Relaxed structures: amorphous Ta50Ti37Nb13 oxide

A learned potential made each cell by melting and quenching, and DFT then relaxed it at 0 K.

A cell of the glass, with its volume free (Nb4O72Ta16Ti11), relaxed in r2SCAN+rVV10:
103
Lattice="11.3941 0 0 0 11.3941 0 0 0 11.3941" pbc="T T T"
Nb 9.213 9.039 0.082
O 7.445 8.393 0.366
Nb 3.981 3.347 0.489
Ta 1.09 4.786 0.65
O 9.247 3.349 0.79
O 9.494 10.709 0.826
O 2.045 8.454 0.928
O 4.009 10.627 1.124
Ta 3.825 8.717 1.218
O 0.591 6.405 1.369
O 3.095 2.028 1.471
O 2.895 4.8 1.506
O 10.051 8.085 1.459
O 0.221 3.638 1.718
O 4.464 6.899 1.707
O 5.243 3.943 1.834
O 0.482 10.141 1.94
Ta 0.491 8.196 2.13
Ti 3.983 0.634 2.258
O 10.131 1.438 2.508
Ti 9.745 3.245 2.495
O 5.59 1.348 2.609
Ta 10.324 11.009 2.659
Ti 4.535 5.514 2.753
O 9.731 5.092 3.013
O 7.93 3.084 3.124
O 4.119 8.969 3.159
O 6.29 5.913 3.369
O 8.756 10.285 3.444
Ti 6.23 2.794 3.528
O 1.594 7.623 3.562
O 3.102 0.323 3.812
O 10.747 8.841 3.906
O 11.38 0.064 4.324
O 4.827 3.935 4.524
O 3.834 6.333 4.456
O 10.781 3.463 4.745
Ta 3.297 8.228 4.669
O 7.139 8.556 4.683
Ta 9.978 5.319 4.817
Ta 7.127 6.596 4.874
O 9.042 7.101 4.867
O 1.847 9.595 4.915
Ta 1.691 0.153 5.038
O 6.498 1.856 5.088
O 0.095 6.336 5.089
Nb 8.978 9.242 5.057
Ti 0.484 8.103 5.315
O 1.689 2.048 5.43
O 2.045 4.526 5.541
O 8.093 4.912 5.509
Nb 3.785 4.733 5.924
O 8.829 11.022 5.853
O 4.408 8.791 5.997
O 6.198 10.638 6.051
O 2.055 7.577 6.244
Ta 7.33 0.72 6.315
Ta 0.573 3.286 6.264
O 6.093 6.798 6.357
O 10.547 8.781 6.425
Ti 6.161 8.909 6.654
O 8.548 2.275 6.823
O 10.342 4.698 6.825
O 2.011 11.27 6.912
O 8.154 8.792 6.986
Ti 8.418 3.952 7.199
O 11.319 1.945 7.397
O 3.749 3.558 7.435
O 3.582 5.979 7.559
O 6.778 4.27 7.909
O 6.682 0.866 8.09
O 1.134 4.315 8.051
Ti 2.268 7.398 8.136
O 0.447 7.071 8.21
Ta 9.668 8.733 8.337
O 10.302 10.584 8.32
O 5.775 9.172 8.369
O 9.403 6.743 8.504
Ti 2.59 10.875 8.568
Ta 10.826 5.489 8.678
O 2.603 9.047 8.723
Ti 11.1 0.737 8.795
O 9.342 4.033 8.917
O 4.131 0.308 8.973
Ta 2.939 4.588 8.961
O 1.282 0.257 9.545
Ti 6.298 5.063 9.486
O 6.484 6.841 9.537
O 8.226 9.229 9.542
O 2.417 6.245 9.674
Ta 5.822 0.739 9.783
O 10.169 1.694 10
O 4.595 4.509 10.073
Ta 6.357 8.638 10.134
O 10.511 8.616 10.134
O 7.443 1.68 10.45
Ta 8.768 2.936 10.47
O 11.294 5.068 10.454
O 7.407 4.397 10.637
O 2.305 3.694 10.668
O 6.192 10.6 10.666
O 4.914 2.022 10.929
O 4.64 8.435 10.945

A cell of the glass, with its volume free (Nb4O67Ta14Ti11), relaxed in r2SCAN+rVV10:
96
Lattice="10.794 0 0 0 10.794 0 0 0 10.794" pbc="T T T"
O 3.401 8.364 0.06
O 7.259 8.558 0.11
O 6.867 0.594 0.208
O 1.879 4.018 0.152
Ti 5.225 8.295 0.23
O 1.33 6.669 0.279
O 4.393 4.751 0.669
Nb 8.286 10.144 0.742
O 9.634 0.787 0.921
Ta 5.109 1.325 0.931
O 7.194 4.582 0.889
O 1.126 1.361 1.172
O 1.224 9.535 1.171
O 3.526 2.453 1.29
O 9.681 3.514 1.406
O 5.09 10.141 1.513
Nb 1.88 7.886 1.669
Ti 2.798 4.226 1.816
O 5.476 7.322 1.898
Ta 10.473 2.011 2.339
O 5.953 2.32 2.363
O 2.943 6.002 2.399
O 8.41 9.559 2.457
O 1.184 3.581 2.602
Ti 6.706 3.998 2.573
O 0.541 7.427 2.83
O 3.326 8.394 2.881
Ti 4.525 6.741 3.222
O 9.009 1.14 3.298
O 3.438 0.422 3.443
O 5.371 4.952 3.426
Nb 4.677 9.857 3.431
O 0.958 1.377 3.812
O 3.187 3.681 3.822
O 7.924 4.089 3.848
O 6.291 10.659 3.921
O 0.687 9.674 3.993
O 10.23 3.1 4.131
O 9.442 6.411 4.15
Ti 8.115 10.653 4.166
O 5.322 8.095 4.392
Ta 10.397 8.117 4.437
Ta 1.448 3.196 4.574
Ta 9.485 4.734 4.896
Ta 1.955 10.788 4.859
Ti 4.721 3.711 4.969
O 8.814 9.021 5.065
O 3.599 9.687 5.296
O 0.618 4.649 5.491
O 4.966 2.084 5.555
O 3.757 6.538 5.652
O 2.234 1.786 5.799
O 8.124 0.427 5.927
O 0.492 7.727 5.951
O 5.813 4.757 6.081
Ta 4.643 8.273 6.272
O 3.434 3.897 6.386
O 8.66 4.933 6.532
O 1.28 10.195 6.482
O 6.2 9.287 6.623
Ta 8.034 9.758 7.13
Ta 3.836 1.944 7.264
Ta 4.128 5.529 7.314
Ti 7.111 4.415 7.43
O 7.455 2.756 7.615
O 5.329 6.98 7.573
Ti 0.699 8.851 7.61
O 9.891 9.53 7.611
O 3.197 8.5 7.681
O 3.264 0.259 7.802
O 8.008 7.894 8.116
O 5.408 1.514 8.152
O 5.274 4.457 8.499
O 0.362 7.084 8.483
O 7.734 0.025 8.632
O 2.707 5.659 8.552
O 2.986 2.782 8.764
Ti 6.979 1.642 9.112
O 7.623 5.121 9.166
Ta 3.346 9.702 9.179
O 1.382 9.531 9.328
O 10.538 4.375 9.44
Nb 1.05 5.773 9.491
O 5.197 9.376 9.496
O 0.848 1.238 9.567
Ta 7.763 7.09 9.732
O 8.346 2.664 9.952
O 5.868 6.658 10.18
Ta 2.246 2.173 10.426
O 5.682 2.624 10.408
Ti 5.683 4.654 10.367
O 3.559 0.608 10.453
O 9.678 9.482 10.454
Ta 9.012 4.255 10.594
O 9.18 6.305 10.699
Ti 0.336 10.65 10.748

A cell of the glass, with its volume free (Nb4O67Ta14Ti11), relaxed in r2SCAN+rVV10:
96
Lattice="10.7094 0 0 0 10.7094 0 0 0 10.7094" pbc="T T T"
Ti 3.126 2.014 0.043
O 6.153 9.705 0.111
O 0.939 8.79 0.209
Ti 8.322 2.699 0.641
Nb 2.498 9.669 0.641
O 6.852 6.855 0.703
O 4.597 5.43 0.807
O 8.706 9.313 0.845
O 6.989 3.964 0.883
O 7.375 1.136 0.974
O 10.068 6.355 1.026
O 1.745 0.752 1.108
O 9.883 1.28 1.097
O 4.634 1.666 1.229
O 3.248 7.679 1.313
O 9.642 3.665 1.508
Ta 5.826 0.1 1.584
Ta 0.634 2.547 1.568
O 2.691 2.929 1.818
Nb 6.184 5.305 1.914
O 4.209 9.833 1.857
Ti 8.941 10.694 2.025
Ti 9.911 5.427 2.485
O 1.954 9.322 2.546
O 0.76 4.133 2.815
O 7.015 9.761 2.802
O 7.949 5.44 2.909
Ta 3.954 2.263 3.116
O 5.655 7.182 3.093
O 10.209 10.029 3.127
O 5.284 4.113 3.16
Nb 3.506 8.233 3.231
O 5.674 1.301 3.4
O 8.391 1.332 3.361
O 0.541 1.735 3.438
O 0.232 6.541 3.579
O 3.083 6.471 3.63
O 2.915 0.855 3.754
Ta 1.167 10.564 3.863
Ta 6.509 8.477 4.22
O 4.686 9.124 4.399
O 7.993 7.3 4.538
Ti 0.37 3.429 4.552
O 9.552 4.416 4.602
O 3.569 3.291 4.71
O 2.083 8.559 4.695
Ta 7.235 1.454 4.772
O 7.15 3.56 4.836
Ta 1.559 6.684 4.905
Ta 7.955 5.432 5.064
Ti 5.312 3.868 5.246
O 1.464 4.704 5.295
O 7.034 10.303 5.428
O 0.679 10.568 5.642
O 5.991 5.591 5.692
O 5.594 2.044 5.896
O 1.128 2.415 5.924
O 8.556 1.698 6.112
O 3.207 6.202 6.212
O 0.251 7.02 6.232
O 6.179 8.052 6.191
Ti 2.55 3.617 6.577
O 8.544 5.813 6.786
O 4.483 3.94 7.02
Ta 4.762 6.777 6.987
O 8.748 8.646 7.032
Ti 1.28 0.841 7.085
O 3.05 1.825 7.251
O 4.018 8.455 7.269
Ta 7.108 9.533 7.339
O 9.846 3.5 7.48
Ta 9.749 7.147 7.664
Ta 5.044 2.142 7.844
O 5.282 0.17 7.888
O 2.112 10.145 7.886
Ta 8.775 1.92 7.986
O 1.736 4.165 8.045
O 10.596 1.133 8.175
O 6.855 2.518 8.236
O 8.028 0.138 8.341
Ti 3.73 9.796 8.432
O 0.576 7.836 8.582
O 6.58 8.378 8.726
O 4.59 6.263 8.789
Ti 0.123 3.925 8.913
O 10.243 5.597 9.022
O 4.212 2.726 9.501
O 8.99 7.623 9.52
O 9.09 2.865 9.734
O 3.516 8.555 9.848
O 3.355 0.286 10.053
Ti 0.276 7.169 10.243
O 1.862 6.062 10.307
O 1.215 2.958 10.461
Ta 3.596 6.627 10.452
Nb 7.501 8.295 10.509

A cell of the glass, with its volume free (Nb4O72Ta16Ti11), relaxed in r2SCAN+rVV10:
103
Lattice="10.7797 0 0 0 10.7797 0 0 0 10.7797" pbc="T T T"
O 0.7 2.358 0.246
Ta 3.146 9.146 0.293
Ta 5.052 1.705 0.371
O 9.434 3.647 0.596
O 2.004 4.77 0.612
O 4.532 3.789 0.671
O 4.452 10.508 0.75
O 3.272 7.025 0.769
O 1.264 8.449 0.971
O 8.089 9.924 1.144
Ta 1.248 6.491 1.171
O 5.706 8.074 1.228
O 10.513 0.346 1.422
Ti 6.214 9.842 1.448
O 8.042 6.753 1.492
Ti 10.078 2.173 1.739
O 3.846 1.9 1.919
O 6.221 2.374 1.929
O 10.567 6.217 2.334
O 3.253 8.999 2.324
O 4.763 5.539 2.489
O 10.135 8.831 2.505
O 1.994 0.519 2.617
O 8.552 1.606 2.59
Ta 4.808 3.63 2.643
Nb 1.121 9.677 2.652
Ta 4.026 7.256 2.819
O 6.23 0.04 2.945
Ti 8.915 10.292 2.914
O 2.158 6.546 2.963
O 0.175 3.086 3.142
Ta 9.062 7.194 3.068
O 8.033 8.747 3.527
O 2.987 3.514 3.582
Ti 3.264 1.302 3.65
O 6.57 3.847 3.653
Nb 6.89 1.709 3.861
O 5.589 7.847 3.879
O 10.568 0.035 4.022
O 4.956 2.166 4.15
O 8.114 5.917 4.086
O 1.444 8.843 4.229
O 8.133 0.269 4.533
Nb 1.343 3.485 4.561
O 3.918 10.587 4.571
O 3.486 7.222 4.764
Ti 1.522 7.092 4.912
O 10.203 7.198 4.902
O 1.904 1.545 4.964
O 1.234 5.216 5.112
O 8.082 2.941 5.239
O 5.251 5.444 5.197
Ta 7.144 4.783 5.273
Ti 0.266 0.68 5.665
Nb 5.353 7.56 5.698
O 6.291 0.969 5.844
O 0.232 2.806 6.104
O 6.319 9.272 6.051
Ta 4.772 10.637 6.184
O 7.079 6.738 6.277
Ti 9.049 7.03 6.343
Ti 7.893 10.443 6.341
O 8.861 4.947 6.449
O 3.086 3.419 6.514
O 8.94 8.978 6.527
O 9.397 1.029 6.601
O 1.681 7.489 6.672
O 0.699 10.073 6.68
O 6.218 3.899 6.839
O 4.089 8.864 6.775
Ta 9.214 3.044 6.86
Ta 4.52 4.588 6.934
O 3.736 0.935 7.294
O 4.392 6.496 7.257
O 10.036 7.17 7.811
Ti 0.023 8.869 7.93
O 7.883 2.617 8.108
Ta 2.992 7.727 8.114
O 7.452 10.667 8.181
Ta 2.77 2.357 8.278
O 1.217 1.304 8.604
O 9.919 3.756 8.735
O 4.207 4.115 8.753
O 1.686 3.847 8.865
O 1.481 8.618 8.959
O 2.74 6.231 9.174
O 10.052 9.98 9.33
O 4.023 8.72 9.456
O 3.727 1.801 9.792
O 7.59 8.402 9.81
Ta 8.128 3.382 9.857
O 7.76 5.279 9.904
Ta 8.146 10.436 9.88
Ti 0.431 0.656 10.21
O 9.027 1.363 10.22
O 6.448 2.767 10.238
Ta 0.397 4.158 10.177
O 5.329 6.168 10.199
Ti 3.826 5.239 10.39
O 0.039 6.002 10.476
O 6.453 0.327 10.649
Ta 7.014 6.898 10.721
O 1.938 10.567 10.681

A cell of the glass, with its volume free (Nb3O69Ta15Ti12), relaxed in r2SCAN+rVV10:
99
Lattice="10.7916 0 0 0 10.7916 0 0 0 10.7916" pbc="T T T"
O 7.912 5.019 0.07
O 8.383 9.238 0.143
O 3.239 7.566 0.33
O 5.11 5.439 0.522
O 9.973 7.096 0.521
O 5.508 9.151 0.488
O 6.732 0.831 0.744
Ti 1.049 0.389 0.831
Ta 3.712 9.414 0.829
O 1.177 2.243 0.851
O 4.118 0.559 1.075
O 5.506 2.988 1.175
O 10.35 4.47 1.314
O 0.79 9.265 1.437
O 2.985 4.446 1.47
Ta 9.644 8.754 1.52
Ti 1.221 3.804 1.651
Nb 8.615 4.807 1.88
Ti 6.748 1.917 2.25
O 8.191 3.01 2.254
Nb 5.107 4.775 2.301
O 9.462 10.614 2.316
O 6.784 5.401 2.504
O 1.529 0.45 2.617
O 8.289 7.987 2.584
O 3.259 9.084 2.6
O 4.122 6.275 2.97
O 9.282 5.781 3.392
O 10.615 8.263 3.351
O 5.579 3.134 3.549
O 0.948 3.645 3.499
O 5.619 8.918 3.479
Ta 1.414 9.549 3.482
O 7.159 0.681 3.612
Ti 9.071 0.134 4.014
Ti 4.367 7.755 4.06
Ti 9.091 7.411 4.171
O 2.345 7.919 4.491
O 4.924 0.679 4.727
O 10.747 10.34 4.742
O 9.261 1.875 4.755
O 3.131 2.943 4.789
O 5.671 6.614 4.814
O 8.152 9.47 4.763
O 7.618 4.394 4.895
Ta 6.252 10.087 4.882
O 2.365 10.417 4.951
Ta 4.859 2.48 5.278
Ta 1.396 3.641 5.32
O 2.226 5.399 5.538
O 10.537 7.037 5.562
O 8.172 6.823 5.831
Nb 8.618 3.202 5.855
O 5.045 8.831 5.902
Ti 6.591 5.672 5.952
O 1.147 1.917 6.126
O 6.74 2.419 6.137
O 10.324 4.257 6.064
O 5.02 4.392 6.118
Ta 1.59 7.205 6.137
Ti 1.118 0.05 6.19
O 6.643 10.707 6.699
O 3.4 7.084 6.933
O 1.43 8.93 6.981
Ta 9.575 6.093 7.117
O 4.53 1.914 7.215
Ti 3.769 5.285 7.152
O 2.501 3.781 7.265
O 7.985 4.82 7.394
O 10.428 0.085 7.516
O 5.689 6.397 7.505
Ti 5.124 8.13 7.622
O 8.642 2.333 7.679
O 0.786 6.26 7.692
O 2.404 0.276 7.783
Ta 6.587 1.424 7.863
Ta 2.636 2.14 8.219
O 9.378 7.361 8.43
O 6.458 8.788 8.72
Ti 2.155 9.4 8.723
O 3.793 8.783 8.797
Ta 9.935 1.164 8.941
O 0.823 2.143 8.86
O 9.891 4.969 8.91
O 7.955 0.41 9.014
O 3.712 5.339 8.986
O 6.511 3.004 9.105
O 5.468 0.52 9.297
Ta 8.196 3.959 9.326
O 1.049 8.148 9.508
Ta 0.049 6.583 9.712
O 3.53 2.443 9.804
O 9.152 2.628 10.136
Ta 6.88 9.966 10.142
O 10.422 0.142 10.453
O 1.38 5.447 10.536
O 2.345 10.33 10.462
Ti 4.97 1.68 10.773
Ta 3.314 5.745 10.754

A cell of the glass, with its volume free (Nb4O72Ta16Ti11), relaxed in r2SCAN+rVV10:
103
Lattice="11.0772 0 0 0 11.0772 0 0 0 11.0772" pbc="T T T"
O 1.694 7.042 0.061
O 9.798 8.251 0.397
O 1.627 0.712 0.525
Ti 2.151 2.478 0.694
O 0.746 3.538 0.716
O 8.024 6.577 0.708
O 3.394 9.228 0.745
Nb 5.089 10.053 0.726
O 6.641 8.883 1.055
O 10.622 5.798 1.291
O 3.942 3.184 1.366
Ti 8.082 0.906 1.485
Ta 5.256 1.801 1.455
O 6.96 2.507 1.477
Ta 10.092 3.845 1.575
Ta 2.133 7.989 1.575
Nb 8.277 8.254 1.673
O 9.558 2.046 1.799
O 0.914 9.419 1.927
O 8.878 10.235 1.911
O 3.852 0.272 1.975
O 3.868 7.073 1.955
O 6.297 0.148 2.099
Ti 1.729 0.073 2.192
O 1.911 2.002 2.698
O 8.674 4.618 2.7
O 7.12 7.211 3.028
O 1.537 6.963 3.074
O 4.982 9.268 3.051
O 0.117 0.487 3.247
O 5.585 5.271 3.156
Ta 5.221 7.347 3.181
O 0.168 4.038 3.302
O 2.9 4.72 3.273
Ti 4.365 3.879 3.427
O 9.4 8.273 3.366
Ti 9.997 10.2 3.444
O 4.844 1.884 3.531
O 2.592 10.311 3.745
Ti 7.484 5.256 3.822
Ta 4.508 10.979 3.904
Ta 1.26 5.488 4.228
Ta 0.689 2.278 4.293
O 8.805 0.085 4.37
O 6.982 3.847 4.823
O 10.863 6.326 4.975
O 4.762 7.297 4.961
O 6.131 10.815 4.983
O 10.921 9.44 5.051
O 8.219 6.329 5.178
O 1.595 1.039 5.299
O 1.618 3.698 5.32
O 4.479 3.817 5.349
Ta 9.466 7.709 5.349
O 10.218 2.291 5.394
Ta 1.564 10.197 5.644
O 2.478 5.905 5.724
O 3.723 10.698 5.708
O 2.298 8.447 5.782
O 8.223 9.063 5.932
Ta 7.76 10.953 5.977
O 7.684 1.876 6.362
Ta 6.178 3.14 6.419
Ta 3.717 7.541 6.595
O 5.217 1.538 6.689
Ta 3.07 4.216 6.731
O 10.046 7.401 7.149
Ti 9.74 2.166 7.186
O 2.667 2.362 7.177
O 4.351 5.839 7.248
Ti 4.8 10.955 7.242
O 9.281 0.196 7.293
O 4.89 8.833 7.306
O 1.396 10.625 7.422
O 9.671 4.053 7.674
O 7.022 4.341 7.671
O 6.658 10.569 7.685
O 4.671 3.655 7.911
Ti 10.079 5.818 8.005
O 0.18 1.856 8.065
O 1.895 4.81 8.154
O 2.601 7.546 8.327
O 3.635 0.183 8.546
Ta 2 1.271 8.457
Ti 6.418 8.784 8.709
O 6.203 6.928 8.82
O 8.575 2.106 8.93
Ta 5.5 5.171 8.925
O 8.722 5.929 9.164
O 8.128 9.184 9.249
Ti 8.264 3.857 9.311
Nb 8.867 10.981 9.251
Ta 2.182 6.193 9.449
O 0.118 6.127 9.453
O 10.46 10.811 9.838
O 2.414 2.39 9.921
O 3.887 5.503 9.964
O 5.397 9.408 10.005
O 6.612 4.208 10.118
O 7.925 0.496 10.884
O 9.277 4.155 10.9
Nb 9.716 6.465 10.935
O 5.085 0.744 10.964
